Relaxed structures from a DFT study of the aqueous equilibrium [VO2(OH)2]⁻ + C2H4O2 ⇌ [VO2(C2H3O2)(OH)]⁻ + H2O; ligand, in any protonation state: acetate

They can include metastable forms and fragments. Learned potentials proposed many of the starting structures.

A dissolved species (2 C, 4 H, 5 O and 1 V atoms, charge -1, singlet), relaxed in B3LYP-D4 in a continuum of water:
12
pbc="F F F"
V -1.037 1.48 0.573
O 0.122 0.042 0.18
C 0.367 -0.61 -0.938
C 1.374 -1.721 -0.789
O -0.18 -0.33 -2.003
H 2.323 -1.304 -0.417
H 1.537 -2.231 -1.746
H 1.014 -2.439 -0.036
O -2.55 1.057 0.182
O -0.581 2.778 -0.288
O -0.876 1.846 2.339
H -1.514 1.431 2.944

A dissolved species (2 C, 4 H, 5 O and 1 V atoms, charge -1, singlet), relaxed in B3LYP-D4 in a continuum of water:
12
pbc="F F F"
V 1.353 1.393 0.106
O -0.154 0.32 0.531
C -0.485 -0.824 -0.037
C -1.686 -1.489 0.581
O 0.136 -1.294 -0.989
H -2.548 -0.806 0.525
H -1.919 -2.43 0.068
H -1.488 -1.679 1.647
O 1.382 2.593 1.199
O 2.698 0.497 0.208
O 1.147 2.094 -1.548
H 1.564 1.625 -2.29

A dissolved species (2 C, 4 H, 5 O and 1 V atoms, charge -1, singlet), relaxed in B3LYP-D4 in a continuum of water:
12
pbc="F F F"
V 1.103 -1.174 -0.657
O 0.498 0.665 0.153
C -0.746 0.366 0.125
C -1.781 1.304 0.653
O -1.027 -0.772 -0.351
H -2.785 1.003 0.331
H -1.557 2.331 0.33
H -1.732 1.282 1.755
O 1.12 -2.461 0.33
O 0.88 -1.624 -2.2
O 2.811 -0.503 -0.674
H 3.217 -0.416 0.205

A dissolved species (2 C, 4 H, 5 O and 1 V atoms, charge -1, singlet), relaxed in B3LYP-D4 in a continuum of water:
12
pbc="F F F"
V -1.365 -1.072 -0.765
O 1.262 -1.094 1.178
C 0.906 0.004 0.757
C 1.622 1.289 1.083
O -0.14 0.159 -0.027
H 0.912 2.004 1.527
H 2.456 1.108 1.771
H 1.998 1.738 0.15
O -2.141 -1.84 0.435
O -2.563 -0.127 -1.741
O -0.553 -2.139 -1.674
H -2.394 -0.029 -2.693

A dissolved species (2 C, 4 H, 5 O and 1 V atoms, charge -1, singlet), relaxed in B3LYP-D4 in a continuum of water:
12
pbc="F F F"
V 0.2 1.24 -1.484
O 0.607 0.15 0.015
C -0.169 -0.764 0.565
C 0.484 -1.526 1.687
O -1.323 -0.964 0.19
H 1.381 -2.037 1.305
H -0.21 -2.258 2.119
H 0.817 -0.819 2.463
O -1.08 2.436 -1.036
O 1.568 2.031 -1.858
O -0.273 0.306 -2.719
H -2.001 2.204 -1.246

A dissolved species with 12 outer waters (2 C, 28 H, 17 O and 1 V atoms, charge -1, singlet), relaxed in B3LYP-D4 in a continuum of water:
48
pbc="F F F"
V 0.402 1.262 1.345
O 1.36 0.295 0.011
C 1.454 0.557 -1.281
C 2.327 -0.392 -2.05
O 0.864 1.507 -1.795
H 3.366 -0.278 -1.705
H 2.268 -0.186 -3.125
H 2.025 -1.429 -1.839
O -1.183 1.358 0.913
O 1.035 2.741 1.454
O 0.598 0.405 2.887
H -0.135 -0.221 3.22
O 5.734 -0.488 0.06
H 6.018 -1.209 -0.52
H 4.899 -0.817 0.476
O -0.838 -3.445 2.334
H -0.597 -3.079 1.442
H -1.619 -3.997 2.179
O 3.061 -0.394 3.799
H 2.156 -0.074 3.568
H 2.921 -1.073 4.477
O -3.199 2.742 -2.78
H -4.104 2.408 -2.689
H -2.938 3.033 -1.869
O -2.306 3.527 -0.322
H -1.913 2.756 0.154
H -2.992 3.867 0.272
O -1.456 0.681 -3.211
H -0.611 1.026 -2.859
H -2.097 1.43 -3.107
O -1.154 -0.196 -5.806
H -1.257 0.155 -4.889
H -0.914 0.576 -6.338
O -0.131 -2.363 -0.056
H -0.871 -1.795 -0.391
H 0.582 -1.725 0.112
O -2.118 -0.659 -0.849
H -1.865 0.047 -0.22
H -1.911 -0.271 -1.731
O -1.304 -1.155 3.748
H -1.195 -2.01 3.259
H -2.091 -0.721 3.343
O 3.393 -1.365 1.21
H 3.347 -1.092 2.156
H 2.682 -0.848 0.783
O -3.266 0.339 2.471
H -2.588 0.74 1.884
H -3.837 -0.171 1.876

A dissolved species with 12 outer waters (2 C, 28 H, 17 O and 1 V atoms, charge -1, singlet), relaxed in B3LYP-D4 in a continuum of water:
48
pbc="F F F"
V -0.101 -0.144 0.446
O 0.684 -1.698 -0.251
C 0.943 -2.172 -1.453
C 1.867 -3.356 -1.456
O 0.455 -1.689 -2.474
H 2.812 -3.084 -0.961
H 2.059 -3.699 -2.48
H 1.41 -4.166 -0.866
O -1.719 -0.367 0.57
O 0.226 1.105 -0.544
O 0.647 0.148 2.029
H 0.31 -0.417 2.799
O -1.603 5.153 -1.903
H -1.675 5.984 -1.409
H -0.822 4.696 -1.507
O -0.009 -3.543 1.986
H 0.517 -3.065 1.32
H -0.922 -3.509 1.606
O 2.762 0.984 -1.796
H 1.885 0.968 -1.357
H 2.671 0.373 -2.544
O 2.836 3.676 -2.357
H 2.664 3.827 -3.299
H 2.882 2.692 -2.259
O 0.566 3.846 -0.803
H 1.363 3.872 -1.389
H 0.368 2.887 -0.713
O -0.319 -1.494 3.856
H -0.216 -2.288 3.276
H -1.261 -1.226 3.744
O 1.454 4.48 1.71
H 1.096 4.293 0.805
H 0.673 4.654 2.257
O -2.782 -3.735 -1.766
H -2.668 -2.784 -2.018
H -3.686 -3.96 -2.033
O -2.273 -1.068 -2.232
H -1.306 -1.162 -2.377
H -2.328 -0.732 -1.318
O -2.812 -0.451 3.184
H -2.524 -0.367 2.25
H -3.56 -1.067 3.157
O 2.68 2.047 2.377
H 1.977 1.373 2.267
H 2.239 2.9 2.164
O -2.51 -3.118 0.931
H -2.32 -2.164 0.827
H -2.632 -3.435 0.005

A dissolved species with 12 outer waters (2 C, 28 H, 17 O and 1 V atoms, charge -1, singlet), relaxed in B3LYP-D4 in a continuum of water:
48
pbc="F F F"
V 0.254 -0.51 -2.376
O -0.583 1.199 -1.473
C -1.626 1.156 -2.214
C -2.692 2.191 -2.131
O -1.656 0.193 -3.037
H -3.644 1.801 -2.513
H -2.38 3.042 -2.761
H -2.796 2.549 -1.099
O -0.278 -2.039 -2.122
O 0.999 -0.406 -3.799
O 1.624 -0.278 -1.174
H 1.325 -0.346 -0.222
O 2.62 1.281 2.59
H 3.395 1.429 2.028
H 2.004 2.031 2.382
O 0.456 -3.1 1.63
H 0.897 -3.459 0.814
H 0.656 -3.72 2.346
O 3.276 1.879 -1.182
H 2.713 1.063 -1.196
H 3.81 1.798 -0.376
O 3.619 -2.136 -1.227
H 2.955 -1.402 -1.228
H 4.176 -1.966 -0.452
O 0.726 3.175 1.99
H 0.838 3.33 1.019
H -0.048 2.573 2.039
O -1.277 1.168 1.978
H -1.542 1.005 2.896
H -0.545 0.519 1.801
O 0.998 3.417 -0.746
H 1.867 2.978 -0.9
H 0.352 2.728 -1.005
O -1.879 -2.596 0.096
H -1.2 -2.792 0.775
H -1.348 -2.412 -0.712
O -3.188 -0.201 0.443
H -2.558 0.348 0.959
H -2.723 -1.067 0.338
O 1.459 -3.84 -0.775
H 2.307 -3.352 -0.897
H 0.82 -3.315 -1.303
O 0.835 -0.417 1.387
H 1.56 0.022 1.892
H 0.8 -1.371 1.638
O -5.478 -0.542 1.894
H -5.265 -1.171 2.599
H -4.632 -0.437 1.387

A dissolved species with 12 outer waters (2 C, 28 H, 17 O and 1 V atoms, charge -1, singlet), relaxed in B3LYP-D4 in a continuum of water:
48
pbc="F F F"
V -0.627 1.081 -0.982
O -1.434 2.832 -0.248
C -2.652 2.47 -0.432
C -3.786 3.359 -0.051
O -2.804 1.324 -0.94
H -4.741 2.948 -0.399
H -3.621 4.364 -0.467
H -3.799 3.452 1.047
O -0.673 -0.26 -0.04
O -0.626 0.68 -2.559
O 1.005 1.797 -0.717
H 1.313 1.816 0.239
O -0.35 0.177 2.66
H -0.516 -0.026 1.712
H -0.2 -0.704 3.081
O 0.405 -3.748 1.315
H 0.873 -4.597 1.333
H 1.033 -3.098 0.902
O 3.739 -0.194 1.416
H 3.068 -0.797 1.004
H 4.038 -0.655 2.213
O 2.403 -1.871 -2.392
H 2.599 -0.908 -2.488
H 1.478 -1.976 -2.725
O -0.275 -2.071 -3.115
H -0.457 -1.113 -3.006
H -0.67 -2.473 -2.308
O -2.623 1.662 3.149
H -1.819 1.099 3.05
H -2.927 1.499 4.054
O 1.814 1.739 1.842
H 2.565 1.102 1.771
H 1.088 1.209 2.246
O 1.792 -1.697 0.238
H 0.998 -1.126 0.188
H 2.054 -1.826 -0.714
O -1.656 2.617 -4.338
H -1.261 1.945 -3.744
H -1.045 2.669 -5.088
O -1.449 -2.849 -0.669
H -1.282 -1.914 -0.415
H -0.88 -3.35 -0.049
O 0.015 -2.365 3.683
H 0.826 -2.45 4.207
H 0.169 -2.926 2.884
O 2.894 0.862 -2.46
H 2.242 1.228 -1.812
H 3.762 1.061 -2.078
